Relaxed structures from a DFT study of an O vacancy near the interface of amorphous HfO2 on amorphous InGaZnO4

They can include metastable forms and reference structures, such as a clean host or a free molecule. Learned potentials proposed many of the starting structures, and made any amorphous part.

A periodic cell (Ga20Hf40In20O159Zn20, charge +1, net moment 1 μB), relaxed in r2SCAN:
259
Lattice="11 0 0 0 11 0 0 0 26.3517" pbc="T T T"
O 7.858 1.062 0.017
O 6.008 8.483 0.141
In 1.666 9.376 0.259
O 4.375 5.749 0.429
O 5.054 0.209 0.457
Ga 0.874 4.401 0.731
O 3.39 8.335 0.67
In 9.5 2.228 0.814
O 10.358 5.653 0.867
Zn 5.163 2.119 1
O 0.156 8.021 1.195
O 7.696 9.811 1.496
O 7.135 5.547 1.748
Zn 6.942 7.656 1.677
In 4.741 9.688 1.801
Zn 7.269 0.702 1.902
In 1.903 1.086 1.923
In 9.723 9.616 1.923
O 0.817 2.939 2.047
O 1.795 5.461 2.038
O 0.795 10.331 1.968
In 3.625 6.677 2.138
O 6.609 2.596 2.249
Ga 8.98 5.611 2.169
O 3.635 2.236 2.27
O 8.728 7.51 2.444
O 9.261 0.97 2.596
O 9.212 3.769 2.608
Ga 0.657 6.896 2.594
O 5.257 7.885 2.821
Zn 2.888 3.891 2.868
Zn 6.108 4.332 2.968
O 5.88 0.057 3.143
O 3.232 10.547 3.064
O 2.044 7.887 3.254
O 4.396 5.046 3.495
Zn 8.067 2.541 3.694
O 10.42 6.025 3.692
Zn 4.348 1.097 3.793
In 10.996 3.966 3.774
Ga 1.677 9.675 3.787
O 10.299 9.396 4.032
O 1.209 0.702 4.181
In 10.154 0.508 4.563
In 8.996 7.705 4.598
Ga 6.814 10.617 4.63
O 1.91 3.898 4.669
In 5.628 7.508 4.821
O 7.229 8.897 4.807
O 6.821 3.486 4.887
O 7.345 6.286 5.005
O 8.09 0.886 5.119
O 4.051 2.458 5.329
O 10.31 2.74 5.302
O 3.69 6.772 5.448
In 2.023 1.956 5.586
In 3.737 4.689 5.613
O 1.796 9.337 5.697
O 5.419 0.173 5.77
Zn 5.821 2.163 6.06
Ga 7.221 4.816 6.075
O 9.896 7.565 6.495
Ga 2.966 8.135 6.454
O 10.212 0.014 6.676
O 4.912 8.52 6.74
Zn 0.013 9.181 6.673
Ga 8.441 0.78 7.042
O 5.587 4.97 6.994
Ga 10.575 3.283 7.051
Ga 5.717 10.136 7.217
O 8.565 4.685 7.345
O 1.144 2.13 7.472
O 7.624 10.144 7.476
O 6.92 1.92 7.59
O 0.168 4.958 7.553
Ga 9.712 6.165 7.634
O 3.082 4.536 7.669
Zn 5.574 6.939 7.724
O 9.525 2.1 8.064
O 2.184 7.774 8.081
Zn 1.759 5.855 8.373
Zn 2.348 3.036 8.7
Ga 4.796 4.365 8.738
O 7.254 7.172 8.653
O 0.196 9.493 8.675
In 0.119 0.689 8.793
In 7.947 3.218 8.98
O 5.453 10.303 8.991
O 4.242 2.59 9.128
O 4.662 6.202 9.273
In 7.356 9.137 9.3
Zn 5.618 1.209 9.387
O 10.066 6.703 9.408
Ga 1.993 9.202 9.528
O 6.349 4.302 9.926
O 1.911 0.06 9.971
Ga 10.463 8.432 10.013
O 3.6 8.654 10.235
O 7.264 1.668 10.322
O 2.164 5.668 10.309
O 1.544 2.793 10.456
In 6.49 6.418 10.556
Ga 3.49 6.865 10.6
O 10.232 0.969 10.674
O 9.023 3.871 10.652
O 8.969 9.263 10.673
Ga 9.676 5.579 10.846
O 1.036 8.273 10.951
In 3.212 1.665 11.15
O 6.349 8.64 11.073
O 4.912 0.581 11.232
Ga 4.822 9.743 11.153
In 8.426 0.389 11.477
Ga 1.766 4.303 11.553
Zn 6.756 3.051 11.714
O 8.266 6.417 11.662
Zn 0.706 0.279 11.794
O 3.571 3.72 11.915
O 0.02 4.977 11.91
O 4.761 6.519 11.947
In 9.815 3.033 12.444
O 10.878 9.756 12.724
Ga 4.52 4.933 12.834
In 8.654 8.394 12.752
O 7.947 1.982 12.938
Ga 0.948 8.231 12.933
O 4.264 9.312 12.859
O 2.391 0.781 12.97
O 6.245 4.3 13.121
O 7.979 10.377 13.215
O 10.788 1.484 13.335
O 1.996 6.64 13.326
O 10.385 7.245 13.31
O 1.377 3.784 13.478
Zn 5.55 8.092 13.465
Zn 7.771 5.636 13.648
O 7.237 7.469 13.887
O 9.428 4.469 13.964
Hf 0.279 5.535 14.068
Zn 3.234 10.251 14.102
Zn 10.279 10.701 14.197
Hf 1.545 2.021 14.401
O 4.236 5.368 14.624
Hf 7.484 0.887 14.735
O 1.81 8.778 14.664
O 5.74 2.178 15.145
Hf 2.98 7.049 15.167
O 4.721 8.056 15.315
Hf 5.65 4.157 15.423
O 0.74 0.251 15.549
O 7.337 5.113 15.613
O 9.007 10.856 15.61
O 8.573 2.327 15.754
O 3.015 2.532 15.76
O 1.687 5.543 15.769
O 10.246 5.954 15.84
O 6.105 10.754 15.771
O 0.283 2.772 15.85
O 3.358 10.662 15.975
Hf 9.159 4.264 16.163
Hf 4.565 1.156 16.537
Hf 10.151 1.199 16.674
Hf 5.821 8.95 16.747
Hf 1.319 9.643 16.704
O 7.521 8.015 16.926
O 2.395 7.773 17.057
O 10.798 8.206 17.114
Hf 1.804 3.315 17.373
O 5.39 4.289 17.355
Hf 0.601 6.344 17.384
O 10.868 4.261 17.61
O 8.299 4.625 17.949
O 5.085 7.374 17.945
O 10.488 10.557 17.878
O 5.877 1.457 18.047
Hf 9.046 8.752 18.125
O 3.471 2.252 18.233
Hf 6.744 6.085 18.188
O 2.288 10.205 18.309
O 1.026 1.856 18.437
O 9.331 1.962 18.352
O 2.1 5.104 18.498
O 5.088 9.916 18.471
O 7.959 10.376 18.614
Hf 3.556 8.466 18.998
Hf 5.204 3.192 19.149
O 8.118 7.18 19.199
Hf 9.816 3.796 19.299
O 10.599 6.081 19.28
Hf 2.538 0.81 19.634
Hf 6.302 0.232 19.74
Hf 9.638 0.407 19.671
O 5.843 5.275 19.733
O 1.68 7.747 19.657
O 9.981 8.853 19.984
O 6.83 2.495 20.167
O 4.539 1.258 20.346
Hf 1.399 5.737 20.326
O 8.633 4.793 20.545
O 0.506 0.158 20.582
O 2.98 9.913 20.594
O 0.45 3.993 20.669
O 4.265 7.592 20.661
O 9.67 2.214 20.799
O 4.136 3.823 20.772
Hf 9.274 6.718 20.891
O 8.084 0.179 20.956
Hf 0.806 9.1 21.008
O 2.25 1.98 21.325
O 5.97 9.905 21.434
Hf 4.676 5.707 21.585
Hf 7.536 3.531 21.728
O 0.182 7.002 21.723
Hf 0.376 2.239 21.87
O 7.903 7.822 21.859
O 2.548 5.912 21.96
Hf 4.172 9.226 22.241
Hf 4.098 2.322 22.291
O 6.514 5.188 22.3
Hf 7.881 9.772 22.395
O 2.071 8.679 22.59
O 10.069 9.549 22.557
O 4.014 0.233 22.817
O 6.127 2.415 22.855
O 8.975 5.654 22.863
O 5.077 7.382 23.09
O 4.142 4.289 23.198
O 8.653 2.926 23.311
Hf 1.542 6.944 23.418
O 0.612 0.827 23.451
O 0.375 3.409 23.512
Hf 7.259 6.712 23.547
O 8.495 0.086 24.009
O 7.214 8.743 24.117
O 3.223 2.127 24.279
Hf 10.393 10.423 24.346
Hf 9.673 4.453 24.359
O 3.95 9.282 24.491
O 6.098 0.308 24.574
Hf 7.225 2.041 24.589
O 0.113 6.034 24.599
O 2.971 6.353 24.691
Hf 4.094 0.256 24.856
O 5.908 5.865 24.904
O 0.625 8.648 24.901
Hf 1.187 2.089 25
Hf 3.988 4.39 25.155
O 8.511 6.366 25.256
Hf 4.596 7.457 25.29
O 5.556 3.099 25.694
O 8.236 3.626 25.683
Hf 7.305 10.015 25.751
O 10.765 0.836 25.915
O 10.767 3.393 25.936
Hf 10.175 7.301 25.856
O 9.308 9.246 25.861
O 2.267 3.724 26.033
O 2.343 0.419 26.133
Zn 6.841 4.871 26.302

A periodic cell (Ga20Hf40In20O159Zn20, charge +1, net moment 1 μB), relaxed in r2SCAN:
259
Lattice="11 0 0 0 11 0 0 0 26.3517" pbc="T T T"
O 7.857 1.057 0.08
O 6.009 8.422 0.128
In 1.691 9.352 0.241
O 4.348 5.711 0.408
O 5.169 0.113 0.466
Ga 0.85 4.352 0.73
O 3.397 8.291 0.663
O 10.354 5.591 0.846
In 9.528 2.154 0.891
Zn 5.207 2.04 0.992
O 0.195 7.953 1.169
Zn 6.928 7.489 1.592
O 7.62 9.779 1.552
O 7.156 5.437 1.651
In 4.847 9.579 1.812
In 1.883 1.082 1.888
In 9.679 9.514 1.893
O 0.737 10.304 1.892
O 0.718 2.848 1.981
O 1.806 5.382 2.042
Zn 7.254 0.598 2.094
In 3.601 6.616 2.128
O 3.642 2.229 2.226
Ga 8.981 5.511 2.179
O 8.725 7.426 2.334
O 6.567 2.417 2.378
O 9.206 3.684 2.604
Ga 0.65 6.819 2.567
O 9.216 0.917 2.705
Zn 6.17 4.215 2.83
O 5.286 7.74 2.789
O 3.232 10.535 2.789
Zn 2.986 3.854 2.97
O 2.01 7.859 3.211
O 5.846 10.848 3.419
O 4.563 4.968 3.499
Ga 1.731 9.678 3.576
Zn 4.29 1.02 3.702
O 10.432 5.931 3.656
Zn 8.171 2.447 3.812
In 0.072 3.845 3.772
O 10.195 9.242 3.965
O 1.21 0.604 4.104
In 8.989 7.54 4.543
In 10.179 0.309 4.611
O 1.958 3.946 4.631
O 7.572 5.845 4.569
In 5.653 6.908 4.678
Ga 6.774 10.231 4.861
O 7.101 8.471 5.013
O 6.851 3.086 5.101
O 3.574 6.648 5.129
O 10.151 2.62 5.164
O 8.179 0.443 5.289
O 3.765 1.833 5.423
O 2.313 9.542 5.421
In 3.548 4.633 5.755
Ga 7.217 4.658 5.939
In 2.056 0.62 6.048
Zn 5.512 2.021 6.107
Ga 2.914 7.968 6.154
O 5.917 10.977 6.334
O 5.546 5.36 6.413
O 9.769 7.465 6.512
O 0.018 10.676 6.524
Ga 10.629 3.045 6.892
O 4.605 8.368 6.894
Zn 0.208 8.753 6.889
Ga 7.814 0.843 7.085
O 8.294 4.776 7.433
O 1.649 7.445 7.354
Ga 4.689 10.116 7.426
O 1.039 1.911 7.506
O 0.022 4.746 7.486
Ga 9.651 6.036 7.611
O 6.57 2.095 7.743
O 9.27 2.069 7.744
Zn 5.521 6.847 7.714
O 3.091 4.362 7.835
Zn 1.65 5.702 8.197
O 8.495 10.533 8.182
In 10.486 0.408 8.491
Zn 2.209 2.752 8.745
O 7.171 7.198 8.661
O 0.389 9.461 8.892
In 7.906 3.28 8.974
O 5.588 10.275 9.006
In 7.411 9.147 9.228
O 4.102 2.429 9.325
O 4.593 6.15 9.301
Zn 5.66 1.201 9.415
O 10.091 6.674 9.371
Ga 4.462 4.263 9.476
O 3.586 8.715 9.973
Ga 1.949 9.518 9.996
O 6.294 4.313 10.07
Ga 10.535 8.34 10.114
O 2.041 5.76 10.167
O 2.111 0.253 10.33
O 7.283 1.755 10.357
O 10.111 0.974 10.46
O 9.142 3.874 10.543
Ga 3.369 6.963 10.511
O 1.535 2.798 10.616
In 6.442 6.485 10.554
Ga 9.643 5.599 10.816
O 9.027 9.145 10.757
O 1.123 8.216 11.081
O 6.377 8.672 11.056
Ga 4.851 9.761 11.084
O 5.074 0.573 11.28
In 3.369 1.718 11.3
In 8.409 0.388 11.442
O 3.737 4.03 11.45
Ga 1.728 4.421 11.455
Zn 0.663 0.714 11.565
O 8.222 6.37 11.667
Zn 6.732 3.04 11.775
O 0 5.093 11.946
O 4.647 6.67 11.892
In 9.806 3.155 12.445
O 0.211 10.09 12.64
O 4.063 9.313 12.716
Ga 4.46 5.076 12.78
In 8.535 8.419 12.77
O 8.077 2.034 12.929
Ga 0.977 8.459 13.03
O 6.114 4.296 13.116
O 0.138 1.784 13.194
O 7.99 10.429 13.208
O 2.914 1.085 13.268
O 1.732 4.099 13.373
O 1.94 6.841 13.409
O 10.374 7.486 13.357
Zn 5.387 8.111 13.382
Zn 7.64 5.642 13.615
O 7.082 7.474 13.813
O 9.412 4.601 13.934
Hf 0.249 5.716 14.051
Zn 3.352 10.345 14.17
Zn 10.706 10.979 14.169
Hf 1.846 2.371 14.341
O 4.161 5.487 14.55
Hf 7.708 0.94 14.764
O 1.813 8.943 14.785
O 5.961 2.251 15.168
Hf 2.926 7.158 15.221
O 4.675 8.141 15.254
Hf 5.459 4.173 15.424
O 9.347 0.046 15.493
O 1.006 0.384 15.646
O 7.182 5.141 15.552
O 8.821 2.459 15.74
O 3.36 2.841 15.746
O 0.616 2.878 15.821
O 1.634 5.615 15.769
O 10.188 6.065 15.814
O 6.43 10.847 15.885
O 3.838 10.637 16.023
Hf 9.016 4.434 16.139
Hf 4.769 1.276 16.555
Hf 10.394 1.405 16.728
Hf 5.685 9.113 16.715
Hf 1.165 9.676 16.785
O 7.382 8.103 16.955
O 2.278 7.82 17.103
O 10.679 8.236 17.156
Hf 1.91 3.43 17.383
O 5.348 4.367 17.374
Hf 0.522 6.382 17.385
O 10.789 4.272 17.541
O 8.202 4.739 17.931
O 4.952 7.458 17.896
O 10.504 10.642 17.864
O 5.954 1.535 18.121
Hf 8.935 8.787 18.148
O 3.504 2.295 18.232
Hf 6.623 6.195 18.162
O 1.043 1.927 18.349
O 9.323 2.003 18.35
O 2.3 10.265 18.268
O 2.047 5.183 18.498
O 5.096 9.964 18.553
O 7.945 10.447 18.648
Hf 3.492 8.53 19.015
Hf 5.225 3.271 19.195
O 8.032 7.24 19.211
Hf 9.773 3.844 19.274
O 10.541 6.108 19.261
Hf 2.549 0.854 19.625
Hf 9.588 0.461 19.662
O 5.752 5.387 19.725
O 1.619 7.814 19.693
Hf 6.283 0.254 19.799
O 9.928 8.886 19.986
O 6.828 2.61 20.233
Hf 1.338 5.797 20.345
O 4.541 1.307 20.368
O 8.582 4.842 20.502
O 0.474 0.21 20.555
O 0.421 4.024 20.632
O 2.95 9.985 20.597
O 4.213 7.655 20.675
O 9.651 2.264 20.785
O 4.11 3.862 20.779
Hf 9.217 6.744 20.872
O 8.063 0.219 20.997
Hf 0.73 9.163 21.04
O 2.239 2.011 21.317
O 5.954 9.925 21.478
Hf 4.631 5.758 21.59
O 0.116 7.007 21.729
Hf 7.566 3.611 21.796
Hf 0.356 2.263 21.86
O 7.898 7.84 21.895
O 2.503 5.946 21.959
Hf 4.101 2.361 22.303
O 6.463 5.239 22.285
Hf 4.131 9.25 22.252
Hf 7.859 9.794 22.431
O 2.028 8.707 22.587
O 10.061 9.572 22.563
O 3.998 0.259 22.834
O 6.138 2.469 22.901
O 8.891 5.563 22.851
O 5.04 7.415 23.095
O 4.107 4.313 23.195
O 8.713 2.866 23.306
O 0.582 0.831 23.44
Hf 1.498 6.968 23.428
O 0.399 3.424 23.503
Hf 7.231 6.723 23.565
O 8.496 0.099 24.049
O 7.216 8.761 24.144
O 3.234 2.152 24.289
Hf 9.668 4.424 24.369
Hf 10.387 10.424 24.379
O 3.921 9.296 24.504
O 6.104 0.306 24.56
Hf 7.284 2.002 24.588
O 0.066 6.037 24.577
O 2.92 6.359 24.689
Hf 4.107 0.268 24.861
O 5.864 5.86 24.877
O 0.594 8.64 24.901
Hf 1.178 2.08 24.987
Hf 3.961 4.353 25.158
O 8.483 6.37 25.247
Hf 4.55 7.442 25.285
O 8.209 3.615 25.633
O 5.533 3.078 25.727
Hf 7.26 10.031 25.804
O 10.789 0.8 25.925
O 10.729 3.335 25.92
Hf 10.149 7.277 25.874
O 9.289 9.248 25.929
O 2.23 3.709 26.018
O 2.367 0.417 26.121
Zn 6.801 4.821 26.219

A periodic cell (Ga20Hf40In20O159Zn20, charge +1, net moment 1 μB), relaxed in r2SCAN:
259
Lattice="11 0 0 0 11 0 0 0 26.3517" pbc="T T T"
O 7.898 1.068 0.061
O 6.041 8.414 0.137
In 1.727 9.324 0.234
O 4.409 5.68 0.423
O 5.211 0.112 0.457
Ga 0.849 4.368 0.697
O 3.419 8.25 0.686
O 10.337 5.585 0.834
In 9.571 2.138 0.889
Zn 5.232 2.051 0.989
O 0.204 7.94 1.199
O 7.648 9.786 1.546
Zn 6.947 7.49 1.604
O 7.146 5.422 1.737
In 4.849 9.583 1.786
In 1.889 1.052 1.861
In 9.704 9.539 1.899
O 0.779 10.273 1.892
Zn 7.276 0.622 2.033
O 0.752 2.853 1.964
O 1.805 5.408 1.99
In 3.653 6.561 2.148
O 3.643 2.193 2.178
Ga 8.992 5.512 2.159
O 6.607 2.432 2.359
O 8.715 7.423 2.397
O 9.214 3.678 2.614
Ga 0.679 6.819 2.597
O 9.274 0.878 2.673
O 5.297 7.767 2.802
O 3.248 10.505 2.804
Zn 2.899 3.803 2.873
Zn 6.162 4.199 2.977
O 2.05 7.808 3.308
O 5.845 10.905 3.367
O 4.455 4.871 3.491
Ga 1.735 9.656 3.592
Zn 4.271 1.034 3.683
O 10.421 5.935 3.662
Zn 8.175 2.442 3.824
In 0.05 3.839 3.757
O 10.292 9.264 3.967
O 1.263 0.613 4.103
In 10.232 0.342 4.607
O 1.919 3.977 4.564
In 9.054 7.576 4.565
In 5.724 7.317 4.767
Ga 6.856 10.432 4.788
O 7.397 6.059 4.887
O 6.792 3.277 4.978
O 7.276 8.71 4.958
O 8.214 0.663 5.238
O 10.193 2.615 5.178
O 3.819 6.603 5.277
O 3.785 1.931 5.387
O 2.343 9.538 5.438
In 3.583 4.531 5.63
Zn 5.554 2.112 6.048
In 2.092 0.654 6.056
Ga 7.124 4.699 6.09
Ga 2.964 7.954 6.132
O 5.958 0.094 6.268
O 9.847 7.485 6.508
O 0.055 10.701 6.514
O 4.738 8.46 6.731
Ga 10.696 3.057 6.897
Zn 0.285 8.775 6.886
O 5.469 4.935 6.951
Ga 7.86 0.921 7.087
O 1.726 7.447 7.345
Ga 4.739 10.21 7.34
O 8.364 4.782 7.439
O 1.096 1.923 7.527
O 0.065 4.759 7.482
Ga 9.706 6.048 7.596
O 6.616 2.191 7.675
O 3.012 4.349 7.681
Zn 5.493 6.925 7.678
O 9.327 2.097 7.761
O 8.514 10.553 8.109
Zn 1.681 5.708 8.223
In 10.53 0.41 8.491
O 7.149 7.251 8.598
Zn 2.216 2.833 8.811
Ga 4.706 4.343 8.757
O 0.426 9.451 8.873
O 5.586 10.351 8.939
In 7.967 3.309 8.971
O 4.552 6.201 9.205
In 7.408 9.196 9.19
O 4.149 2.614 9.311
Zn 5.593 1.279 9.408
O 10.096 6.668 9.361
O 6.307 4.383 9.926
O 3.591 8.698 9.98
Ga 1.967 9.525 10.018
Ga 10.549 8.34 10.089
O 2.063 5.687 10.19
O 2.102 0.266 10.342
O 7.247 1.795 10.295
O 10.128 0.954 10.442
In 6.416 6.501 10.501
Ga 3.366 6.912 10.496
O 1.498 2.817 10.639
O 9.058 3.898 10.643
O 9.028 9.152 10.682
Ga 9.625 5.627 10.83
O 6.361 8.705 11
O 1.132 8.194 11.068
Ga 4.828 9.781 11.068
O 4.995 0.603 11.242
In 3.334 1.812 11.349
In 8.391 0.475 11.4
Zn 0.652 0.655 11.622
Ga 1.696 4.405 11.567
O 8.193 6.426 11.637
Zn 6.752 3.184 11.682
O 10.974 5.149 11.95
O 4.659 6.638 11.86
O 3.517 3.904 11.955
In 9.77 3.189 12.521
O 0.132 9.998 12.629
In 8.529 8.433 12.679
O 4.094 9.337 12.725
Ga 4.498 5.098 12.845
O 7.941 2.074 12.898
Ga 0.947 8.385 13.02
O 6.206 4.402 13.113
O 7.943 10.449 13.11
O 2.639 1.045 13.212
O 10.841 1.611 13.21
O 1.955 6.761 13.401
O 10.333 7.458 13.365
Zn 5.419 8.176 13.411
O 1.3 3.937 13.538
Zn 7.707 5.728 13.689
O 7.109 7.544 13.834
O 9.377 4.604 14.001
Hf 0.24 5.697 14.106
Zn 3.26 10.36 14.104
Zn 10.328 10.795 14.08
Hf 1.529 2.165 14.445
O 4.243 5.502 14.643
Hf 7.443 0.953 14.67
O 1.805 8.889 14.736
O 5.696 2.252 15.107
Hf 2.965 7.15 15.217
O 4.686 8.209 15.285
Hf 5.629 4.229 15.421
O 0.724 0.36 15.536
O 9.009 10.914 15.456
O 8.499 2.38 15.717
O 7.314 5.183 15.653
O 2.966 2.66 15.828
O 1.658 5.656 15.799
O 6.105 10.825 15.751
O 0.175 2.842 15.895
O 10.213 6.029 15.891
O 3.364 10.748 16.006
Hf 9.173 4.303 16.191
Hf 4.549 1.25 16.537
Hf 10.072 1.225 16.609
Hf 5.824 9.021 16.745
Hf 1.309 9.747 16.716
O 7.519 8.069 16.919
O 2.398 7.86 17.105
O 10.803 8.276 17.13
O 5.368 4.299 17.35
Hf 0.601 6.423 17.424
Hf 1.783 3.372 17.454
O 10.881 4.346 17.642
O 10.494 10.626 17.835
O 5.08 7.409 17.899
O 8.297 4.654 17.958
O 5.872 1.482 18.051
Hf 9.043 8.779 18.136
Hf 6.743 6.126 18.163
O 9.332 2.014 18.314
O 3.475 2.282 18.261
O 2.289 10.275 18.331
O 2.113 5.16 18.532
O 5.112 9.931 18.499
O 1.028 1.966 18.587
O 7.975 10.427 18.585
Hf 3.55 8.509 18.999
Hf 5.22 3.221 19.155
O 8.113 7.213 19.198
Hf 9.828 3.818 19.305
O 10.594 6.14 19.307
Hf 9.661 0.448 19.649
Hf 6.316 0.256 19.747
Hf 2.554 0.853 19.67
O 5.84 5.311 19.709
O 1.673 7.788 19.678
O 9.986 8.92 19.98
O 6.846 2.52 20.174
O 4.559 1.28 20.371
Hf 1.394 5.78 20.357
O 8.633 4.814 20.54
O 0.51 0.184 20.602
O 2.989 9.937 20.612
O 0.441 4.041 20.703
O 4.273 7.615 20.652
O 9.684 2.237 20.769
O 4.158 3.84 20.779
O 8.112 0.188 20.945
Hf 9.268 6.728 20.901
Hf 0.801 9.134 21.036
O 2.267 2.006 21.375
O 5.985 9.93 21.446
Hf 4.689 5.73 21.577
Hf 7.555 3.552 21.738
O 0.175 7.029 21.746
Hf 0.379 2.261 21.873
O 7.911 7.846 21.868
O 2.56 5.939 21.973
Hf 4.182 9.233 22.243
Hf 4.128 2.342 22.304
O 6.523 5.213 22.286
Hf 7.895 9.793 22.406
O 2.083 8.694 22.609
O 10.081 9.553 22.58
O 4.027 0.237 22.838
O 6.166 2.437 22.878
O 8.969 5.653 22.864
O 5.082 7.395 23.09
O 4.156 4.296 23.194
O 8.726 2.9 23.267
Hf 1.544 6.956 23.435
O 0.603 0.827 23.453
O 0.417 3.416 23.518
Hf 7.268 6.729 23.56
O 8.528 0.115 24.034
O 7.245 8.77 24.133
O 3.265 2.143 24.301
Hf 9.682 4.444 24.356
Hf 10.409 10.419 24.375
O 3.975 9.278 24.518
O 6.137 0.315 24.559
Hf 7.313 2.016 24.575
O 0.116 6.025 24.606
O 2.966 6.337 24.705
Hf 4.14 0.254 24.858
O 5.913 5.857 24.886
O 0.626 8.631 24.907
Hf 1.202 2.077 24.988
Hf 3.985 4.339 25.151
O 8.509 6.398 25.257
Hf 4.593 7.422 25.285
O 8.207 3.65 25.6
O 5.563 3.072 25.72
Hf 7.287 10.032 25.79
O 10.831 0.797 25.944
O 10.731 3.334 25.912
Hf 10.18 7.281 25.873
O 9.32 9.257 25.931
O 2.243 3.711 26.01
O 2.401 0.381 26.116
Zn 6.786 4.809 26.281
